Computed properties of CaGa2GeO6 (R-3)

This crystal was built from CaB2GeO6 (R-3; itself a constructed crystal) by replacing B by Ga.

We optimised the atoms and lattice with plane-wave r2SCAN in VASP, keeping the symmetry. For comparison we relaxed it with the hybrid HSE06 (VASP), PBEsol (VASP) and the machine-learned potential MACE-MPA-0.

Computing times, on virtual CPUs of a shared Intel Xeon server
Method | k-points | One run
r2SCAN (VASP) | 7×7×7 | 3.2 min on 2 CPUs
PBEsol (VASP) | 7×7×7 | 3.4 min on 1 CPU
SCAN (VASP) | 7×7×7 | 9.8 min on 1 CPU
MN12-SX (VASP) | 4×4×4 | 13 min on 16 CPUs
HSE06 (VASP) | 3×3×3 | 2.2 min on 16 CPUs
MACE-MPA-0 | n/a | under 1 s on 1 CPU
One run is the wall time to compute the 10-atom cell from scratch, at fixed geometry with those k-points, plus any analysis of its bands, orbitals and charges, which differs between methods. Semilocal runs correct the energies, forces and stresses of HSE06 (VASP) for a coarse k-mesh, and a single run's time leaves them out.

An atom moved by 0.8 Å as the cell relaxed, so its bonds may not be those that it was built with. The HSE06 k-mesh is coarse, which can put its gap about 0.1 eV off.

Property | r2SCAN | HSE06 | PBEsol | MACE-MPA-0
Band gap (eV) | 4.31 | 5.46 | 3.63 | n/a
Formation energy (eV/atom) | −2.302 | −2.178 | −2.184 | −2.209
Volume per atom (Å³) | 12.07 | 12.03 | 12.02 | 12.45
Mean static permittivity | n/a | n/a | 11.0 | n/a
Bulk modulus (GPa) | 127 | n/a | 121 | 106
Harmonic-mean electron mass (m_e) | 0.363 | 0.363 | 0.351 | n/a

In r2SCAN the gap is indirect; the valence edge is mainly O p; the conduction edge is mainly O s and Ga s. AK13 in the program VASP disagrees on the harmonic-mean electron mass, giving 0.509 m_e.

At 0 K, PBEsol finds no imaginary vibration at the zone centre.

data_CaGa2GeO6
_symmetry_space_group_name_H-M 'R-3'
_symmetry_Int_Tables_number 148
_cell_length_a 5.031
_cell_length_b 5.031
_cell_length_c 16.524
_cell_angle_alpha 90
_cell_angle_beta 90
_cell_angle_gamma 120
loop_
_atom_site_label
_atom_site_fract_x
_atom_site_fract_y
_atom_site_fract_z
Ga1 0 0 0.1821
O1 0.0038 0.3535 0.2287
Ca1 0 0 0
Ge1 0 0 0.5

Ge has 6 O at 1.92 Å.